Relaxed surfaces of ScHf4TaGe4 (P4/m)

Miller indices refer to the conventional cell with roughly a = 7.0 Å, c = 3.7 Å. A slab's termination, or an adsorbate's site, needn't be the most stable one. Unless it was free, the lattice is the bulk crystal's, which may come from another functional.

A (001) slab (12 Ge, 12 Hf, 3 Sc and 3 Ta atoms), relaxed in RPBE with the first 16 atoms held:
30
Lattice="7.1059 0 0 0 7.1059 0 0 0 24.4674" pbc="T T F"
Sc 0 0 6.027
Ge 2.687 0.953 6.183
Ge 6.153 2.687 6.183
Ge 0.953 4.419 6.183
Ge 4.419 6.153 6.183
Ta 3.553 3.553 6.727
Hf 4.754 1.248 8.138
Hf 1.248 2.352 8.138
Hf 5.858 4.754 8.138
Hf 2.352 5.858 8.138
Sc 0 0 10.037
Ge 2.603 0.921 10.037
Ge 6.185 2.603 10.037
Ta 3.553 3.553 10.037
Ge 0.921 4.503 10.037
Ge 4.503 6.185 10.037
Hf 4.705 1.273 11.93
Hf 1.273 2.401 11.93
Hf 5.833 4.705 11.93
Hf 2.401 5.833 11.93
Ge 2.574 0.895 13.817
Ge 6.21 2.574 13.817
Ta 3.553 3.553 13.768
Ge 0.895 4.532 13.817
Ge 4.532 6.21 13.817
Sc 0 0 13.923
Hf 4.559 1.393 15.657
Hf 1.393 2.547 15.657
Hf 5.713 4.559 15.657
Hf 2.547 5.713 15.657

A (001) slab (12 Ge, 12 Hf, 3 Sc and 3 Ta atoms), relaxed in RPBE with the first 14 atoms held:
30
Lattice="7.1059 0 0 0 7.1059 0 0 0 24.4674" pbc="T T F"
Hf 4.561 1.392 6.309
Hf 1.392 2.545 6.309
Hf 5.714 4.561 6.309
Hf 2.545 5.714 6.309
Sc 0 0 8.051
Ge 2.573 0.893 8.149
Ge 6.213 2.573 8.149
Ge 0.893 4.533 8.149
Ge 4.533 6.213 8.149
Ta 3.553 3.553 8.193
Hf 4.694 1.286 10.037
Hf 1.286 2.412 10.037
Hf 5.82 4.694 10.037
Hf 2.412 5.82 10.037
Sc 0 0 11.851
Ge 2.621 0.936 11.928
Ge 6.17 2.621 11.928
Ge 0.936 4.485 11.928
Ge 4.485 6.17 11.928
Ta 3.553 3.553 12.043
Hf 4.774 1.23 13.838
Hf 1.23 2.332 13.838
Hf 5.876 4.774 13.838
Hf 2.332 5.876 13.838
Ta 3.553 3.553 15.204
Ge 2.692 0.957 15.791
Ge 6.149 2.692 15.791
Ge 0.957 4.414 15.791
Ge 4.414 6.149 15.791
Sc 0 0 15.965

A (001) slab with OH added as an adsorbate (12 Ge, 1 H, 12 Hf, 1 O, 3 Sc and 3 Ta atoms), relaxed in RPBE with the first 16 atoms held:
32
Lattice="7.1059 0 0 0 7.1059 0 0 0 24.4674" pbc="T T F"
Sc 0 0 6.027
Ge 2.687 0.953 6.183
Ge 6.153 2.687 6.183
Ge 0.953 4.419 6.183
Ge 4.419 6.153 6.183
Ta 3.553 3.553 6.727
Hf 4.754 1.248 8.138
Hf 1.248 2.352 8.138
Hf 5.858 4.754 8.138
Hf 2.352 5.858 8.138
Sc 0 0 10.037
Ge 2.603 0.921 10.037
Ge 6.185 2.603 10.037
Ta 3.553 3.553 10.037
Ge 0.921 4.503 10.037
Ge 4.503 6.185 10.037
Hf 1.266 2.356 11.911
Hf 5.794 4.72 11.928
Hf 2.438 5.854 11.928
Hf 4.692 1.275 11.958
Ge 0.88 4.481 13.657
Ge 6.19 2.587 13.809
Ta 3.531 3.567 13.764
Ge 2.586 0.892 13.865
Sc 7.104 7.09 13.892
Ge 4.512 6.195 13.989
Hf 2.238 5.592 15.597
Hf 1.371 2.569 15.695
Hf 6.056 4.611 15.688
Hf 4.501 1.703 15.769
O 2.85 1.79 17.163
H 2.977 2.335 17.96

A (001) slab with OH added as an adsorbate (12 Ge, 1 H, 12 Hf, 1 O, 3 Sc and 3 Ta atoms), relaxed in RPBE with the first 16 atoms held:
32
Lattice="7.1059 0 0 0 7.1059 0 0 0 24.4674" pbc="T T F"
Sc 0 0 6.027
Ge 2.687 0.953 6.183
Ge 6.153 2.687 6.183
Ge 0.953 4.419 6.183
Ge 4.419 6.153 6.183
Ta 3.553 3.553 6.727
Hf 4.754 1.248 8.138
Hf 1.248 2.352 8.138
Hf 5.858 4.754 8.138
Hf 2.352 5.858 8.138
Sc 0 0 10.037
Ge 2.603 0.921 10.037
Ge 6.185 2.603 10.037
Ta 3.553 3.553 10.037
Ge 0.921 4.503 10.037
Ge 4.503 6.185 10.037
Hf 4.71 1.278 11.944
Hf 1.256 2.388 11.919
Hf 5.808 4.703 11.933
Hf 2.425 5.84 11.918
Ge 0.902 4.521 13.735
Ge 2.577 0.882 13.778
Ta 3.541 3.556 13.797
Ge 6.206 2.588 13.859
Ge 4.514 6.183 13.9
Sc 7.086 7.094 13.886
Hf 1.446 2.528 15.63
Hf 2.378 5.775 15.64
Hf 4.506 1.452 15.665
Hf 5.944 4.633 15.697
O 0.859 4.367 16.877
H 0.882 4.299 17.849

A (001) slab with OH added as an adsorbate (12 Ge, 1 H, 12 Hf, 1 O, 3 Sc and 3 Ta atoms), relaxed in RPBE with the first 16 atoms held:
32
Lattice="7.1059 0 0 0 7.1059 0 0 0 24.4674" pbc="T T F"
Sc 0 0 6.027
Ge 2.687 0.953 6.183
Ge 6.153 2.687 6.183
Ge 0.953 4.419 6.183
Ge 4.419 6.153 6.183
Ta 3.553 3.553 6.727
Hf 4.754 1.248 8.138
Hf 1.248 2.352 8.138
Hf 5.858 4.754 8.138
Hf 2.352 5.858 8.138
Sc 0 0 10.037
Ge 2.603 0.921 10.037
Ge 6.185 2.603 10.037
Ta 3.553 3.553 10.037
Ge 0.921 4.503 10.037
Ge 4.503 6.185 10.037
Hf 4.714 1.29 11.926
Hf 1.264 2.427 11.943
Hf 5.845 4.675 11.932
Hf 2.39 5.819 11.922
Ge 4.531 6.19 13.74
Ge 2.577 0.911 13.766
Ta 3.55 3.556 13.837
Sc 7.102 0.005 13.896
Ge 6.173 2.588 13.89
Ge 0.919 4.53 13.873
Hf 2.593 5.901 15.647
Hf 4.546 1.14 15.65
Hf 1.362 2.434 15.676
Hf 5.741 4.719 15.681
O 0.02 3.594 17.021
H 7.085 3.541 17.988
